Relaxed structures from a DFT study of an O vacancy in a stack of amorphous SiO2 between TiN(001) electrodes with 1.7 more O per nm²

They can include metastable forms and reference structures, such as a clean host or a free molecule. Learned potentials proposed many of the starting structures, and made any amorphous part.

A periodic cell (N65O91Si44Ti65), relaxed in r2SCAN:
265
Lattice="10.79 0 0 0 10.79 0 -0.142 -1.2255 29.3194" pbc="T T T"
N 3.228 2.66 0.034
N 0.765 4.311 0.015
N 4.887 5.14 0.012
Ti 4.411 7.287 0.017
N 3.993 9.304 0.017
N 8.235 10.147 0.029
N 1.539 0.181 0.079
Ti 3.614 0.538 0.067
N 5.733 1.001 0.098
Ti 7.814 1.35 0.104
N 9.914 1.828 0.084
Ti 9.566 3.907 0.061
Ti 2.809 4.728 0.114
N 9.02 6.005 0.102
N 6.568 7.679 0.084
N 10.669 8.477 0.056
Ti 1.186 2.257 0.167
Ti 8.629 8.099 0.167
Ti 10.28 10.572 0.185
N 3.651 0.59 2.122
Ti 5.719 1.012 2.137
N 7.794 1.438 2.128
N 1.172 2.254 2.139
Ti 3.294 2.667 2.132
N 5.327 3.092 2.094
N 9.446 3.916 2.126
Ti 0.712 4.368 2.149
N 2.819 4.754 2.104
Ti 4.919 5.158 2.103
N 6.968 5.571 2.093
N 0.322 6.405 2.118
Ti 2.392 6.869 2.121
N 4.461 7.229 2.106
N 1.978 8.891 2.119
Ti 4.028 9.305 2.125
N 6.125 9.725 2.119
Ti 1.586 0.122 2.172
Ti 9.865 1.867 2.183
Ti 7.372 3.51 2.238
Ti 9.037 5.967 2.153
Ti 6.515 7.629 2.156
N 8.626 8.065 2.153
Ti 10.749 8.448 2.167
Ti 8.191 10.157 2.173
N 10.282 10.553 2.164
Ti 3.66 0.601 4.206
N 5.712 1.008 4.249
N 3.235 2.672 4.238
Ti 9.474 3.934 4.24
Ti 2.814 4.753 4.229
N 4.888 5.167 4.234
Ti 6.946 5.594 4.222
N 2.392 6.832 4.249
Ti 4.463 7.237 4.25
N 1.578 0.174 4.266
Ti 7.782 1.403 4.272
N 9.873 1.844 4.29
Ti 1.176 2.257 4.283
Ti 5.284 3.096 4.287
N 7.384 3.513 4.258
N 0.742 4.34 4.265
N 9.036 5.991 4.272
Ti 0.329 6.412 4.253
N 6.539 7.658 4.263
Ti 8.623 8.067 4.288
N 10.707 8.467 4.264
Ti 1.978 8.894 4.333
N 4.054 9.315 4.257
Ti 6.14 9.717 4.265
N 8.203 10.133 4.273
Ti 10.277 10.534 4.269
Ti 9.867 1.859 6.321
Ti 3.2 2.66 6.33
N 10.281 -0.239 6.394
Ti 1.606 0.176 6.38
N 3.653 0.613 6.41
Ti 5.709 1.009 6.361
N 7.794 1.438 6.406
N 1.147 2.258 6.353
N 5.309 3.104 6.374
Ti 7.423 3.546 6.368
N 9.45 3.901 6.444
Ti 0.681 4.342 6.387
N 2.809 4.755 6.376
Ti 4.92 5.191 6.363
N 6.962 5.58 6.415
Ti 9.012 5.943 6.387
N 0.318 6.401 6.419
Ti 2.407 6.832 6.37
N 4.464 7.25 6.396
Ti 6.527 7.629 6.366
N 8.621 8.052 6.386
Ti 10.709 8.461 6.377
N 1.992 8.898 6.414
Ti 4.069 9.347 6.382
N 6.135 9.726 6.395
Ti 8.188 10.14 6.366
Ti 5.282 3.117 8.345
Ti 7.73 1.411 8.398
Ti 1.247 2.262 8.37
N 3.22 2.713 8.369
N 0.718 4.284 8.425
Ti 2.829 4.747 8.395
Ti 4.458 7.252 8.433
N 6.535 7.648 8.43
Ti 8.612 8.034 8.379
Ti 1.999 8.924 8.434
Ti 10.257 10.415 8.415
N 1.584 0.177 8.462
N 5.737 1.043 8.498
N 7.367 3.521 8.496
N 4.871 5.18 8.508
N 9.017 6.003 8.52
N 2.429 6.826 8.475
N 10.692 8.454 8.523
N 4.056 9.376 8.472
N 8.222 10.138 8.455
Ti 0.362 6.416 8.623
Ti 6.15 9.747 8.558
Ti 3.697 0.68 8.696
Ti 9.377 4.065 8.8
Ti 6.889 5.614 8.757
N 9.81 1.751 9.007
O 0.618 6.058 10.447
O 6.322 9.599 10.425
O 1.14 2.067 10.507
O 3.629 1.401 10.561
Si 10.412 1.441 10.581
O 6.821 5.827 10.621
O 10.484 -0.232 10.666
O 9.322 4.13 10.705
O 2.639 4.074 10.849
O 4.153 8.026 10.894
O 1.757 8.78 10.923
Si 2.597 2.429 11.223
Si 1.521 5.192 11.441
Si 5.429 8.919 11.522
Si 0.652 9.705 11.702
O 8.523 7.537 11.797
Si 2.823 7.853 11.827
O 9.843 2.005 11.982
Si 7.149 6.636 11.955
Si 9.869 3.652 12.143
O 2.447 6.328 12.147
O 0.567 4.29 12.387
O 6.082 7.751 12.412
O 4.913 10.066 12.539
O 1.369 0.032 12.564
O 10.681 8.698 12.659
O 2.502 2.269 12.85
Si 9.351 7.95 13.13
O 7.282 5.717 13.287
O 3.012 8.533 13.288
O 9.102 3.957 13.538
Si 2.009 0.974 13.706
Si 4.058 9.662 13.845
O 9.72 6.546 13.861
Si 8.608 5.373 14.14
O 8.579 8.95 14.155
O 3.254 0.173 14.37
O 0.895 1.246 14.844
O 5.02 9.046 14.971
O 8.338 5.421 15.736
Si 8.733 9.267 15.753
O 9.994 -0.499 15.997
Si 0.421 0.582 16.264
O 7.234 9.724 16.298
O 9.2 7.879 16.435
Si 5.658 9.219 16.445
Si 9.124 6.323 16.845
O 1.838 0.124 16.95
O 10.564 5.621 17.08
O 4.547 -0.625 17.214
O 10.533 1.688 17.216
O 5.698 7.777 17.204
Si 3.036 -0.496 17.868
O 2.406 8.813 18.133
O 8.422 6.334 18.294
O 1.907 6.132 18.366
Si 0.542 5.256 18.47
Si 10.557 2.241 18.733
O 0.593 3.646 18.66
Si 5.604 7.397 18.783
O 6.087 5.859 19.032
Si 2.535 7.479 19.026
O 3.308 0.395 19.214
O 9.017 2.338 19.273
O 4.096 7.307 19.32
O 6.3 8.682 19.538
O 0.557 1.189 19.677
O 6.929 0.613 19.824
O 10.479 5.766 19.762
Si 8.967 6.328 19.821
O 6.688 3.265 20.034
Si 7.723 2.002 20.217
Si 6.506 4.875 20.263
O 8.998 7.813 20.398
Si 6.38 -0.789 20.512
O 1.829 7.758 20.462
O 7.977 5.403 20.71
Si 3.48 0.33 20.842
O 10.148 -0.763 20.996
O 2.512 5.236 20.958
O 4.865 -0.522 21.097
Si 0.522 0.36 21.072
O 2.017 -0.238 21.343
O 5.344 5.119 21.357
Si 9.027 8.975 21.507
Si 2.019 6.674 21.641
O 7.532 9.618 21.608
O 3.636 1.711 21.709
O 8.245 1.81 21.755
Si 3.854 5.248 21.938
O 0.059 1.377 22.243
O 0.708 6.669 22.53
O 3.427 6.738 22.523
Si 9.403 1.708 22.898
O 9.489 8.371 22.935
O 3.652 4.072 22.987
Si 3.671 2.474 23.154
O 9.184 5.796 23.285
Si 10.221 7.017 23.446
O 9.562 3.153 23.596
O 5.158 2.202 23.818
O 7.17 4.126 23.858
O 9.087 0.55 24.022
O 2.329 2.199 24.045
Si 8.754 4.47 24.099
Si 6.135 3.163 24.682
O -0.009 7.241 24.946
O 1.808 9.239 25.029
O 3.884 0.171 25.1
Si 1.436 2.291 25.407
Si 9.728 0.257 25.509
O 0.304 1.136 25.516
O 5.113 4.14 25.491
O 4.176 8.264 25.477
O 9.163 4.802 25.62
O 6.292 6.581 25.565
Si 3.253 9.554 25.649
O 7.106 2.377 25.707
O 0.74 3.692 25.771
Si 0.6 8.457 25.82
O 10.172 9.541 25.938
Si 5.784 5.261 26.42
Si 5.297 7.577 26.396
Si 3.749 0.928 26.577
O 2.508 1.969 26.603
O 8.608 0.604 26.651
Si 10.29 4.303 26.727
Si 7.957 2.077 27.045
O 3.264 -0.575 27.219
O 4.629 6.21 27.206
O 1.279 7.94 27.188
O 5.012 1.567 27.261
O 9.377 2.925 27.267
O 6.865 4.609 27.369
O 5.994 8.597 27.371
N 7.353 2.107 28.689
Ti 1.719 7.684 29.019
Ti 5.109 1.824 29.164
Ti 6.829 4.469 29.262
Ti 0.16 5.183 29.281
N 2.231 5.623 29.276
Ti 6.047 8.505 29.268
